Relaxed crystal structures

BaAg2SnTe4 (I222), relaxed in HSEsol:
{"group": "I222", "cell": {"a": 7.518, "b": 8.075, "c": 8.74}, "sites": [["Ag", "4i", 0, 0, 0.3252], ["Ba", "2b", 0.5, 0, 0], ["Sn", "2d", 0, 0.5, 0], ["Te", "8k", 0.2113, 0.3035, 0.1781]]}

Bi2SnTe4 (R-3m), relaxed in HSEsol:
{"group": "R-3m", "cell": {"a": 4.383, "c": 41.281}, "sites": [["Sn", "3a", 0, 0, 0], ["Bi", "6c", 0, 0, 0.4265], ["Te", "6c", 0, 0, 0.1338], ["Te", "6c", 0, 0, 0.2892]]}

SnTe (Fm-3m), relaxed in HSEsol:
{"group": "Fm-3m", "cell": {"a": 6.285}, "sites": [["Sn", "4a", 0, 0, 0], ["Te", "4b", 0.5, 0.5, 0.5]]}

SnTe (Pm-3m), relaxed in HSEsol:
{"group": "Pm-3m", "cell": {"a": 3.783}, "sites": [["Sn", "1a", 0, 0, 0], ["Te", "1b", 0.5, 0.5, 0.5]]}

NaLiSnTe2 (P4/nmm), relaxed in HSEsol:
{"group": "P4/nmm", "origin": 1, "cell": {"a": 4.474, "c": 13.618}, "sites": [["Li", "2a", 0, 0, 0], ["Te", "2c", 0, 0.5, 0.1216], ["Na", "2c", 0, 0.5, 0.8274], ["Sn", "2c", 0, 0.5, 0.3858], ["Te", "2c", 0, 0.5, 0.604]]}

NaAgSnTe2 (P4/nmm), relaxed in HSEsol:
{"group": "P4/nmm", "origin": 1, "cell": {"a": 4.46, "c": 13.827}, "sites": [["Ag", "2a", 0, 0, 0], ["Te", "2c", 0, 0.5, 0.1333], ["Na", "2c", 0, 0.5, 0.8293], ["Sn", "2c", 0, 0.5, 0.3878], ["Te", "2c", 0, 0.5, 0.6082]]}

LiAgSnTe2 (P4/nmm), relaxed in HSEsol:
{"group": "P4/nmm", "origin": 1, "cell": {"a": 4.389, "c": 13.259}, "sites": [["Ag", "2a", 0, 0, 0], ["Te", "2c", 0, 0.5, 0.1402], ["Li", "2c", 0, 0.5, 0.8353], ["Sn", "2c", 0, 0.5, 0.3847], ["Te", "2c", 0, 0.5, 0.62]]}

LiAgTe (P4/nmm), relaxed in HSEsol:
{"group": "P4/nmm", "origin": 1, "cell": {"a": 4.29, "c": 6.963}, "sites": [["Ag", "2a", 0, 0, 0], ["Te", "2c", 0, 0.5, 0.2732], ["Li", "2c", 0, 0.5, 0.6802]]}

Ag2SnTe2 (P4/nmm), relaxed in HSEsol:
{"group": "P4/nmm", "origin": 1, "cell": {"a": 4.409, "c": 13.035}, "sites": [["Ag", "2a", 0, 0, 0], ["Te", "2c", 0, 0.5, 0.1469], ["Ag", "2c", 0, 0.5, 0.8442], ["Sn", "2c", 0, 0.5, 0.39], ["Te", "2c", 0, 0.5, 0.6231]]}

LiAg3Sn2Te4 (P4mm), relaxed in HSEsol:
{"group": "P4mm", "cell": {"a": 4.406, "c": 13.065}, "sites": [["Ag", "2c", 0.5, 0, 0], ["Te", "1a", 0, 0, 0.1451], ["Li", "1b", 0.5, 0.5, 0.1646], ["Sn", "1a", 0, 0, 0.3902], ["Te", "1b", 0.5, 0.5, 0.3818], ["Te", "1b", 0.5, 0.5, 0.8567], ["Ag", "1a", 0, 0, 0.8432], ["Sn", "1b", 0.5, 0.5, 0.6121], ["Te", "1a", 0, 0, 0.6237]]}

Ag4MgSnTe4 (P4mm), relaxed in HSEsol:
{"group": "P4mm", "cell": {"a": 4.327, "c": 12.976}, "sites": [["Ag", "2c", 0.5, 0, 0], ["Te", "1a", 0, 0, 0.1539], ["Ag", "1b", 0.5, 0.5, 0.1559], ["Mg", "1a", 0, 0, 0.3814], ["Te", "1b", 0.5, 0.5, 0.3782], ["Te", "1b", 0.5, 0.5, 0.8492], ["Ag", "1a", 0, 0, 0.8371], ["Sn", "1b", 0.5, 0.5, 0.6063], ["Te", "1a", 0, 0, 0.6109]]}

CaAg4SnTe4 (P4mm), relaxed in HSEsol:
{"group": "P4mm", "cell": {"a": 4.422, "c": 13.103}, "sites": [["Ag", "2c", 0.5, 0, 0], ["Te", "1a", 0, 0, 0.1435], ["Ag", "1b", 0.5, 0.5, 0.1583], ["Ca", "1a", 0, 0, 0.3841], ["Te", "1b", 0.5, 0.5, 0.3793], ["Te", "1b", 0.5, 0.5, 0.8568], ["Ag", "1a", 0, 0, 0.8445], ["Sn", "1b", 0.5, 0.5, 0.6163], ["Te", "1a", 0, 0, 0.6292]]}

SnTe (Pnma), relaxed in HSEsol:
{"group": "Pnma", "cell": {"a": 12.059, "b": 4.401, "c": 4.688}, "sites": [["Sn", "4c", 0.1192, 0.25, 0.0916], ["Te", "4c", 0.8596, 0.25, 0.4881]]}

Ag4PbSnTe4 (P4mm), relaxed in HSEsol:
{"group": "P4mm", "cell": {"a": 4.44, "c": 13.149}, "sites": [["Ag", "2c", 0.5, 0, 0], ["Te", "1a", 0, 0, 0.1408], ["Ag", "1b", 0.5, 0.5, 0.1566], ["Pb", "1a", 0, 0, 0.3848], ["Te", "1b", 0.5, 0.5, 0.3767], ["Te", "1b", 0.5, 0.5, 0.8582], ["Ag", "1a", 0, 0, 0.8456], ["Sn", "1b", 0.5, 0.5, 0.6188], ["Te", "1a", 0, 0, 0.6279]]}

CaAg4SnTe4 (P-3m1), relaxed in HSEsol:
{"group": "P-3m1", "cell": {"a": 4.538, "c": 14.914}, "sites": [["Ca", "1a", 0, 0, 0], ["Sn", "1b", 0, 0, 0.5], ["Te", "2d", "1/3", "2/3", 0.1167], ["Te", "2d", "1/3", "2/3", 0.6169], ["Ag", "2d", "1/3", "2/3", 0.3051], ["Ag", "2d", "1/3", "2/3", 0.8063]]}

CaAg4SnTe4 (P2/m), relaxed in HSEsol:
{"group": "P2/m", "cell": {"a": 7.881, "b": 4.541, "c": 7.442, "beta": 90.2}, "sites": [["Ca", "1a", 0, 0, 0], ["Sn", "1e", 0.5, 0.5, 0], ["Te", "2m", 0.335, 0, 0.232], ["Te", "2n", 0.8344, 0.5, 0.2333], ["Ag", "2m", 0.3308, 0, 0.6108], ["Ag", "2n", 0.8318, 0.5, 0.6116]]}

Ag4PbSnTe4 (P-3m1), relaxed in HSEsol:
{"group": "P-3m1", "cell": {"a": 4.553, "c": 15.071}, "sites": [["Pb", "1a", 0, 0, 0], ["Sn", "1b", 0, 0, 0.5], ["Te", "2d", "1/3", "2/3", 0.1215], ["Te", "2d", "1/3", "2/3", 0.6151], ["Ag", "2d", "1/3", "2/3", 0.3082], ["Ag", "2d", "1/3", "2/3", 0.8022]]}
